Relaxed surfaces of Nb7SeS (C2/m)

Miller indices refer to the conventional cell with roughly a = 14.0 Å, b = 3.3 Å, c = 15.8 Å, beta = 117.6°. A slab's termination, or an adsorbate's site, needn't be the most stable one. Unless it was free, the lattice is the bulk crystal's, which may come from another functional.

A (001) slab (14 Nb, 2 S and 2 Se atoms), relaxed in r2SCAN:
18
Lattice="3.3596 0 0 1.6798 7.1136 0 0 0 26.3462" pbc="T T F"
Se 3.358 6.511 7.511
Nb 3.358 1.411 7.684
S 1.678 3.295 7.934
Nb 1.678 5.867 9.624
Nb 1.678 1.185 9.745
Nb 3.358 3.553 9.823
Nb 3.359 5.925 11.995
Nb 3.359 1.157 12.067
Nb 1.68 3.578 12.082
Nb 3.36 3.536 14.265
Nb 1.68 5.957 14.28
Nb 1.681 1.189 14.351
Nb 1.682 3.56 16.523
Nb 3.361 5.929 16.601
Nb 3.361 1.247 16.722
S 3.361 3.818 18.413
Nb 1.681 5.702 18.662
Se 1.681 0.603 18.835

A (20-1) slab (28 Nb, 4 S and 4 Se atoms), relaxed in r2SCAN:
36
Lattice="3.3596 0 0 1.6798 13.8345 0 0 0 28.8066" pbc="T T F"
Nb 1.68 10.34 7.76
Nb 3.36 12.5 7.795
S 3.36 8.45 8.158
Se 1.68 5.341 9.421
Nb 3.36 3.229 9.486
Nb 1.68 1.046 9.623
Nb 1.68 12.639 9.929
Nb 1.68 7.956 10.029
Nb 3.36 10.333 10.023
Nb 3.36 5.86 11.449
Nb 1.68 3.518 11.698
Nb 3.36 1.277 12.006
Se 3.36 8.425 12.085
Nb 3.36 12.815 12.244
Nb 1.68 10.451 12.35
S 1.68 5.581 13.351
Nb 3.36 3.824 14.068
Nb 1.68 1.471 14.334
Nb 1.68 12.976 14.473
Nb 3.36 10.623 14.739
S 1.68 8.866 15.456
Nb 1.68 3.996 16.456
Nb 3.36 1.632 16.562
Se 3.36 6.022 16.722
Nb 3.36 13.17 16.801
Nb 1.68 10.929 17.109
Nb 3.36 8.587 17.357
Nb 3.36 4.114 18.783
Nb 1.68 6.491 18.778
Nb 1.68 1.808 18.878
Nb 1.68 13.401 19.183
Nb 3.36 11.218 19.321
Se 1.68 9.106 19.386
S 3.36 5.997 20.649
Nb 3.36 1.947 21.011
Nb 1.68 4.107 21.047
